Relaxed crystal structures

Ra2AgBi (Fm-3m), relaxed in r2SCAN:
{"group": "Fm-3m", "cell": {"a": 8.647}, "sites": [["Bi", "4a", 0, 0, 0], ["Ag", "4b", 0.5, 0.5, 0.5], ["Ra", "8c", 0.25, 0.25, 0.25]]}

LiBiTe2 (R-3m), relaxed in r2SCAN:
{"group": "R-3m", "cell": {"a": 4.4, "c": 21.426}, "sites": [["Li", "3a", 0, 0, 0], ["Bi", "3b", 0, 0, 0.5], ["Te", "6c", 0, 0, 0.2534]]}
